Relaxed structures from a DFT study of SiH3Cl adsorbed on bare Rh(111)

They can include metastable forms and reference structures, such as a clean host or a free molecule. Learned potentials proposed many of the starting structures, and made any amorphous part.

A slab (ClH3Rh64Si), relaxed in r2SCAN+rVV10 with the first 32 atoms held:
69
Lattice="10.7142 0 0 -5.3571 9.2788 0 0 0 23" pbc="T T F"
Rh 0 1.546 5
Rh 2.679 1.546 5
Rh 5.357 1.546 5
Rh 8.036 1.546 5
Rh -1.339 3.866 5
Rh 1.339 3.866 5
Rh 4.018 3.866 5
Rh 6.696 3.866 5
Rh -2.679 6.186 5
Rh 0 6.186 5
Rh 2.679 6.186 5
Rh 5.357 6.186 5
Rh -4.018 8.506 5
Rh -1.339 8.506 5
Rh 1.339 8.506 5
Rh 4.018 8.506 5
Rh 1.339 0.773 7.187
Rh 4.018 0.773 7.187
Rh 6.696 0.773 7.187
Rh 9.375 0.773 7.187
Rh 0 3.093 7.187
Rh 2.679 3.093 7.187
Rh 5.357 3.093 7.187
Rh 8.036 3.093 7.187
Rh -1.339 5.413 7.187
Rh 1.339 5.413 7.187
Rh 4.018 5.413 7.187
Rh 6.696 5.413 7.187
Rh -2.679 7.732 7.187
Rh 0 7.732 7.187
Rh 2.679 7.732 7.187
Rh 5.357 7.732 7.187
Rh 5.354 -0.001 9.336
Rh 1.336 2.331 9.334
Rh 4.018 2.324 9.336
Rh 6.691 2.316 9.34
Rh 9.365 2.32 9.33
Rh 2.672 4.646 9.336
Rh 5.348 4.643 9.336
Rh 8.031 4.642 9.329
Rh 4.006 6.963 9.339
Rh 6.689 6.957 9.332
Rh -2.673 9.276 9.332
Rh 2.674 9.273 9.339
Rh 5.342 9.274 9.335
Rh 0.006 4.655 9.354
Rh -1.326 6.961 9.351
Rh 1.342 6.966 9.369
Rh -0.009 1.544 11.481
Rh 2.658 1.546 11.481
Rh 5.317 1.576 11.514
Rh 8.053 1.573 11.512
Rh 1.327 3.837 11.484
Rh 4.018 3.838 11.511
Rh -1.352 3.855 11.474
Rh 6.703 3.879 11.489
Rh -2.705 6.19 11.475
Rh 5.383 6.197 11.511
Rh -4.034 8.513 11.482
Rh -1.385 8.525 11.487
Rh 4.033 8.523 11.496
Rh -0.052 6.168 11.586
Rh 2.688 6.164 11.605
Rh 1.315 8.538 11.597
H 6.662 0.781 12.523
H 3.993 5.41 12.533
Si 1.721 7.195 13.373
Cl -0.071 6.176 14.085
H 2.326 7.545 14.685

A slab (ClH3Rh64Si), relaxed in r2SCAN+rVV10 with the first 32 atoms held:
69
Lattice="10.7142 0 0 -5.3571 9.2788 0 0 0 23" pbc="T T F"
Rh 0 1.546 5
Rh 2.679 1.546 5
Rh 5.357 1.546 5
Rh 8.036 1.546 5
Rh -1.339 3.866 5
Rh 1.339 3.866 5
Rh 4.018 3.866 5
Rh 6.696 3.866 5
Rh -2.679 6.186 5
Rh 0 6.186 5
Rh 2.679 6.186 5
Rh 5.357 6.186 5
Rh -4.018 8.506 5
Rh -1.339 8.506 5
Rh 1.339 8.506 5
Rh 4.018 8.506 5
Rh 1.339 0.773 7.187
Rh 4.018 0.773 7.187
Rh 6.696 0.773 7.187
Rh 9.375 0.773 7.187
Rh 0 3.093 7.187
Rh 2.679 3.093 7.187
Rh 5.357 3.093 7.187
Rh 8.036 3.093 7.187
Rh -1.339 5.413 7.187
Rh 1.339 5.413 7.187
Rh 4.018 5.413 7.187
Rh 6.696 5.413 7.187
Rh -2.679 7.732 7.187
Rh 0 7.732 7.187
Rh 2.679 7.732 7.187
Rh 5.357 7.732 7.187
Rh 1.336 2.334 9.336
Rh 4.019 2.325 9.333
Rh 6.693 2.318 9.341
Rh 9.366 2.325 9.331
Rh -2.679 4.643 9.341
Rh 0.005 4.648 9.344
Rh 2.669 4.65 9.342
Rh 5.352 4.642 9.336
Rh -1.333 6.962 9.343
Rh 4.004 6.962 9.342
Rh 6.693 6.955 9.333
Rh -2.67 9.274 9.335
Rh 0 9.271 9.343
Rh 2.674 9.27 9.344
Rh 5.343 9.275 9.336
Rh 1.334 6.962 9.364
Rh -0.004 1.549 11.478
Rh 2.663 1.55 11.481
Rh 5.315 1.578 11.514
Rh 8.057 1.573 11.512
Rh -1.351 3.834 11.512
Rh 1.333 3.831 11.493
Rh 4.019 3.838 11.512
Rh 6.688 3.871 11.492
Rh -2.727 6.206 11.515
Rh 5.382 6.199 11.512
Rh -4.029 8.518 11.481
Rh -1.389 8.534 11.495
Rh 4.045 8.528 11.494
Rh -0.052 6.168 11.59
Rh 2.712 6.166 11.595
Rh 1.329 8.559 11.589
H 6.683 0.803 12.524
H -1.372 5.41 12.525
H 4.013 5.415 12.538
Si 1.328 6.966 13.203
Cl 1.324 6.968 15.233

A slab (ClH3Rh64Si), relaxed in r2SCAN+rVV10 with the first 32 atoms held:
69
Lattice="10.7142 0 0 -5.3571 9.2788 0 0 0 23" pbc="T T F"
Rh 0 1.546 5
Rh 2.679 1.546 5
Rh 5.357 1.546 5
Rh 8.036 1.546 5
Rh -1.339 3.866 5
Rh 1.339 3.866 5
Rh 4.018 3.866 5
Rh 6.696 3.866 5
Rh -2.679 6.186 5
Rh 0 6.186 5
Rh 2.679 6.186 5
Rh 5.357 6.186 5
Rh -4.018 8.506 5
Rh -1.339 8.506 5
Rh 1.339 8.506 5
Rh 4.018 8.506 5
Rh 1.339 0.773 7.187
Rh 4.018 0.773 7.187
Rh 6.696 0.773 7.187
Rh 9.375 0.773 7.187
Rh 0 3.093 7.187
Rh 2.679 3.093 7.187
Rh 5.357 3.093 7.187
Rh 8.036 3.093 7.187
Rh -1.339 5.413 7.187
Rh 1.339 5.413 7.187
Rh 4.018 5.413 7.187
Rh 6.696 5.413 7.187
Rh -2.679 7.732 7.187
Rh 0 7.732 7.187
Rh 2.679 7.732 7.187
Rh 5.357 7.732 7.187
Rh 2.675 0.009 9.335
Rh 5.357 0.004 9.332
Rh 1.346 2.332 9.34
Rh 4.017 2.321 9.33
Rh 6.689 2.327 9.336
Rh 9.37 2.322 9.331
Rh 0.011 4.643 9.338
Rh 8.025 4.641 9.331
Rh -1.338 6.959 9.335
Rh 1.335 6.965 9.329
Rh 2.677 9.274 9.338
Rh 5.348 9.277 9.33
Rh 5.348 4.646 9.356
Rh 2.689 4.652 9.355
Rh 4.016 6.954 9.358
Rh 6.681 6.955 9.355
Rh 2.66 1.538 11.488
Rh 5.356 1.52 11.507
Rh -0.002 1.555 11.482
Rh 8.045 1.563 11.488
Rh -1.339 3.869 11.481
Rh 1.307 3.861 11.518
Rh 6.739 3.863 11.509
Rh -2.672 6.191 11.482
Rh -0.03 6.189 11.488
Rh -4.02 8.52 11.478
Rh -1.355 8.508 11.483
Rh 1.298 8.536 11.509
Rh 4.03 8.553 11.508
Rh 4.003 3.839 11.591
Rh 2.633 6.206 11.594
Rh 5.392 6.212 11.582
H 5.313 3.079 12.512
H 2.622 7.737 12.511
Si 3.402 5.068 13.389
Cl 5.191 6.108 14.084
H 2.794 4.716 14.698

A slab (ClH3Rh64Si), relaxed in r2SCAN+rVV10 with the first 32 atoms held:
69
Lattice="10.7142 0 0 -5.3571 9.2788 0 0 0 23" pbc="T T F"
Rh 0 1.546 5
Rh 2.679 1.546 5
Rh 5.357 1.546 5
Rh 8.036 1.546 5
Rh -1.339 3.866 5
Rh 1.339 3.866 5
Rh 4.018 3.866 5
Rh 6.696 3.866 5
Rh -2.679 6.186 5
Rh 0 6.186 5
Rh 2.679 6.186 5
Rh 5.357 6.186 5
Rh -4.018 8.506 5
Rh -1.339 8.506 5
Rh 1.339 8.506 5
Rh 4.018 8.506 5
Rh 1.339 0.773 7.187
Rh 4.018 0.773 7.187
Rh 6.696 0.773 7.187
Rh 9.375 0.773 7.187
Rh 0 3.093 7.187
Rh 2.679 3.093 7.187
Rh 5.357 3.093 7.187
Rh 8.036 3.093 7.187
Rh -1.339 5.413 7.187
Rh 1.339 5.413 7.187
Rh 4.018 5.413 7.187
Rh 6.696 5.413 7.187
Rh -2.679 7.732 7.187
Rh 0 7.732 7.187
Rh 2.679 7.732 7.187
Rh 5.357 7.732 7.187
Rh -0.001 0.003 9.334
Rh 8.033 0.008 9.336
Rh -1.341 2.321 9.332
Rh 1.33 2.329 9.335
Rh 4.013 2.324 9.331
Rh 6.702 2.333 9.337
Rh 2.668 4.641 9.332
Rh 5.367 4.643 9.338
Rh 4.019 6.96 9.334
Rh 6.688 6.964 9.33
Rh -2.679 9.275 9.332
Rh -0.01 9.275 9.331
Rh -2.668 4.647 9.352
Rh -0.008 4.646 9.356
Rh -1.345 6.947 9.358
Rh 1.324 6.956 9.352
Rh -0.001 1.519 11.506
Rh 2.687 1.548 11.484
Rh 8.015 1.545 11.487
Rh 5.355 1.553 11.482
Rh 6.665 3.85 11.508
Rh 1.383 3.863 11.507
Rh 4.017 3.869 11.481
Rh 2.686 6.19 11.479
Rh 5.313 6.191 11.515
Rh -4.038 8.546 11.512
Rh -1.34 8.544 11.484
Rh 1.335 8.523 11.477
Rh 3.992 8.519 11.483
Rh -1.352 3.845 11.602
Rh -2.711 6.218 11.606
Rh 0.026 6.222 11.579
H -0.039 3.075 12.514
H -3.98 6.978 12.537
Si -1.875 5.127 13.394
Cl -0.088 6.151 14.092
H -2.498 4.779 14.698

A slab (ClH3Rh64Si), relaxed in r2SCAN+rVV10 with the first 32 atoms held:
69
Lattice="10.7142 0 0 -5.3571 9.2788 0 0 0 23" pbc="T T F"
Rh 0 1.546 5
Rh 2.679 1.546 5
Rh 5.357 1.546 5
Rh 8.036 1.546 5
Rh -1.339 3.866 5
Rh 1.339 3.866 5
Rh 4.018 3.866 5
Rh 6.696 3.866 5
Rh -2.679 6.186 5
Rh 0 6.186 5
Rh 2.679 6.186 5
Rh 5.357 6.186 5
Rh -4.018 8.506 5
Rh -1.339 8.506 5
Rh 1.339 8.506 5
Rh 4.018 8.506 5
Rh 1.339 0.773 7.187
Rh 4.018 0.773 7.187
Rh 6.696 0.773 7.187
Rh 9.375 0.773 7.187
Rh 0 3.093 7.187
Rh 2.679 3.093 7.187
Rh 5.357 3.093 7.187
Rh 8.036 3.093 7.187
Rh -1.339 5.413 7.187
Rh 1.339 5.413 7.187
Rh 4.018 5.413 7.187
Rh 6.696 5.413 7.187
Rh -2.679 7.732 7.187
Rh 0 7.732 7.187
Rh 2.679 7.732 7.187
Rh 5.357 7.732 7.187
Rh 5.349 -0.001 9.336
Rh 1.336 2.329 9.336
Rh 4.015 2.323 9.336
Rh 6.691 2.318 9.333
Rh 9.364 2.319 9.33
Rh 2.672 4.645 9.336
Rh 5.347 4.645 9.335
Rh 8.032 4.644 9.329
Rh 4.009 6.963 9.337
Rh 6.69 6.958 9.333
Rh -2.675 9.277 9.33
Rh 2.67 9.269 9.339
Rh 5.341 9.275 9.337
Rh 0.005 4.656 9.352
Rh -1.325 6.961 9.353
Rh 1.343 6.964 9.363
Rh -0.015 1.546 11.483
Rh 2.647 1.555 11.48
Rh 5.338 1.589 11.515
Rh 8.039 1.564 11.486
Rh 1.324 3.844 11.484
Rh 4.02 3.835 11.509
Rh -1.351 3.855 11.476
Rh 6.705 3.866 11.486
Rh -2.704 6.191 11.478
Rh 5.386 6.198 11.51
Rh -4.033 8.513 11.481
Rh -1.399 8.525 11.512
Rh 4.019 8.53 11.499
Rh -0.048 6.159 11.579
Rh 2.693 6.164 11.6
Rh 1.328 8.552 11.611
H 5.403 0.037 12.528
H 3.997 5.405 12.528
Si 1.807 7.227 13.384
Cl 0.008 6.216 14.082
H 2.418 7.562 14.697

A slab (ClH3Rh64Si), relaxed in rev-vdW-DF2 with the first 32 atoms held:
69
Lattice="10.7806 0 0 -5.3903 9.3363 0 0 0 23.1426" pbc="T T F"
Rh 0 1.556 5.031
Rh 2.696 1.556 5.031
Rh 5.39 1.556 5.031
Rh 8.086 1.556 5.031
Rh -1.347 3.89 5.031
Rh 1.347 3.89 5.031
Rh 4.043 3.89 5.031
Rh 6.737 3.89 5.031
Rh -2.696 6.224 5.031
Rh 0 6.224 5.031
Rh 2.696 6.224 5.031
Rh 5.39 6.224 5.031
Rh -4.043 8.559 5.031
Rh -1.347 8.559 5.031
Rh 1.347 8.559 5.031
Rh 4.043 8.559 5.031
Rh 1.347 0.778 7.232
Rh 4.043 0.778 7.232
Rh 6.737 0.778 7.232
Rh 9.433 0.778 7.232
Rh 0 3.112 7.232
Rh 2.696 3.112 7.232
Rh 5.39 3.112 7.232
Rh 8.086 3.112 7.232
Rh -1.347 5.447 7.232
Rh 1.347 5.447 7.232
Rh 4.043 5.447 7.232
Rh 6.738 5.447 7.232
Rh -2.696 7.78 7.232
Rh 0 7.78 7.232
Rh 2.696 7.78 7.232
Rh 5.39 7.78 7.232
Rh 1.342 2.348 9.395
Rh 4.042 2.34 9.393
Rh 6.732 2.335 9.401
Rh 9.423 2.34 9.392
Rh -2.699 4.673 9.401
Rh 0.003 4.677 9.405
Rh 2.684 4.678 9.403
Rh 5.384 4.672 9.397
Rh -1.344 7.007 9.404
Rh 1.342 7.006 9.421
Rh 4.028 7.007 9.403
Rh 6.732 7 9.393
Rh -2.69 9.333 9.395
Rh -0.002 9.33 9.404
Rh 2.689 9.329 9.405
Rh 5.376 9.334 9.395
Rh -0.006 1.56 11.55
Rh 2.679 1.56 11.554
Rh 5.347 1.588 11.586
Rh 8.105 1.582 11.584
Rh -1.361 3.86 11.584
Rh 1.34 3.856 11.566
Rh 4.042 3.863 11.584
Rh 6.728 3.896 11.565
Rh -2.744 6.246 11.586
Rh 5.413 6.238 11.585
Rh -4.055 8.57 11.554
Rh -1.399 8.588 11.569
Rh 4.068 8.582 11.567
Rh -0.053 6.207 11.655
Rh 2.728 6.205 11.66
Rh 1.335 8.613 11.655
H 6.723 0.813 12.603
H -1.385 5.442 12.604
H 4.038 5.449 12.617
Si 1.335 7.01 13.285
Cl 1.325 7.015 15.331

A slab (ClH3Rh64Si), relaxed in vdW-DF2 with the first 32 atoms held:
69
Lattice="11.1738 0 0 -5.5869 9.6768 0 0 0 23.9867" pbc="T T F"
Rh 0 1.612 5.214
Rh 2.794 1.612 5.214
Rh 5.587 1.612 5.214
Rh 8.381 1.612 5.214
Rh -1.396 4.032 5.214
Rh 1.396 4.032 5.214
Rh 4.19 4.032 5.214
Rh 6.983 4.032 5.214
Rh -2.794 6.451 5.214
Rh 0 6.451 5.214
Rh 2.794 6.451 5.214
Rh 5.587 6.451 5.214
Rh -4.19 8.871 5.214
Rh -1.396 8.871 5.214
Rh 1.396 8.871 5.214
Rh 4.19 8.871 5.214
Rh 1.396 0.806 7.495
Rh 4.19 0.806 7.495
Rh 6.983 0.806 7.495
Rh 9.777 0.806 7.495
Rh 0 3.226 7.495
Rh 2.794 3.226 7.495
Rh 5.587 3.226 7.495
Rh 8.381 3.226 7.495
Rh -1.396 5.645 7.495
Rh 1.396 5.645 7.495
Rh 4.19 5.645 7.495
Rh 6.983 5.645 7.495
Rh -2.794 8.064 7.495
Rh 0 8.064 7.495
Rh 2.794 8.064 7.495
Rh 5.587 8.064 7.495
Rh 1.391 2.433 9.731
Rh 4.191 2.425 9.733
Rh 6.978 2.418 9.74
Rh 9.766 2.426 9.731
Rh -2.795 4.844 9.74
Rh 0.004 4.85 9.743
Rh 5.58 4.843 9.735
Rh 2.781 4.852 9.742
Rh -1.39 7.261 9.743
Rh 4.173 7.261 9.742
Rh 6.979 7.254 9.733
Rh -2.787 9.673 9.73
Rh 0 9.669 9.743
Rh 2.786 9.667 9.743
Rh 5.572 9.674 9.731
Rh 1.391 7.261 9.769
Rh -0.005 1.616 11.968
Rh 2.777 1.616 11.971
Rh 5.535 1.647 12.016
Rh 8.41 1.641 12.009
Rh -1.406 3.992 12.009
Rh 1.39 3.989 11.979
Rh 4.191 3.996 12.009
Rh 6.974 4.037 11.98
Rh -2.849 6.479 12.016
Rh 5.618 6.468 12.009
Rh -4.202 8.883 11.972
Rh -1.455 8.904 11.982
Rh 4.223 8.898 11.979
Rh -0.052 6.434 12.102
Rh 2.827 6.431 12.112
Rh 1.386 8.925 12.102
H 6.968 0.863 12.989
H -1.453 5.631 12.989
H 4.197 5.64 13.008
Si 1.382 7.266 13.73
Cl 1.389 7.262 15.809

A slab (ClH3Rh64Si), relaxed in RPBE with the first 32 atoms held:
69
Lattice="10.8985 0 0 -5.4492 9.4384 0 0 0 23.3956" pbc="T T F"
Rh 0 1.573 5.086
Rh 2.725 1.573 5.086
Rh 5.449 1.573 5.086
Rh 8.174 1.573 5.086
Rh -1.362 3.933 5.086
Rh 1.362 3.933 5.086
Rh 4.087 3.933 5.086
Rh 6.811 3.933 5.086
Rh -2.725 6.292 5.086
Rh 0 6.292 5.086
Rh 2.725 6.292 5.086
Rh 5.449 6.292 5.086
Rh -4.087 8.652 5.086
Rh -1.362 8.652 5.086
Rh 1.362 8.652 5.086
Rh 4.087 8.652 5.086
Rh 1.362 0.786 7.311
Rh 4.087 0.786 7.311
Rh 6.811 0.786 7.311
Rh 9.536 0.786 7.311
Rh 0 3.146 7.311
Rh 2.725 3.146 7.311
Rh 5.449 3.146 7.311
Rh 8.174 3.146 7.311
Rh -1.362 5.506 7.311
Rh 1.362 5.506 7.311
Rh 4.087 5.506 7.311
Rh 6.811 5.506 7.311
Rh -2.725 7.865 7.311
Rh 0 7.865 7.311
Rh 2.725 7.865 7.311
Rh 5.449 7.865 7.311
Rh 1.358 2.374 9.495
Rh 4.087 2.365 9.492
Rh 6.807 2.359 9.5
Rh 9.527 2.365 9.491
Rh -2.727 4.724 9.5
Rh 0.005 4.728 9.505
Rh 2.714 4.73 9.502
Rh 5.443 4.723 9.496
Rh -1.356 7.083 9.504
Rh 1.357 7.082 9.521
Rh 4.072 7.082 9.503
Rh 6.807 7.076 9.492
Rh -2.718 9.434 9.494
Rh -0.001 9.431 9.504
Rh 2.719 9.43 9.505
Rh 5.435 9.435 9.495
Rh -0.006 1.576 11.671
Rh 2.71 1.577 11.675
Rh 5.408 1.604 11.711
Rh 8.194 1.599 11.708
Rh -1.375 3.903 11.708
Rh 1.356 3.895 11.688
Rh 4.088 3.906 11.709
Rh 6.803 3.938 11.687
Rh -2.772 6.312 11.711
Rh 5.473 6.305 11.709
Rh -4.098 8.663 11.675
Rh -1.415 8.682 11.691
Rh 4.116 8.676 11.688
Rh -0.051 6.275 11.792
Rh 2.757 6.273 11.799
Rh 1.352 8.705 11.792
H 6.798 0.822 12.71
H -1.399 5.5 12.71
H 4.086 5.506 12.724
Si 1.35 7.086 13.426
Cl 1.346 7.088 15.49
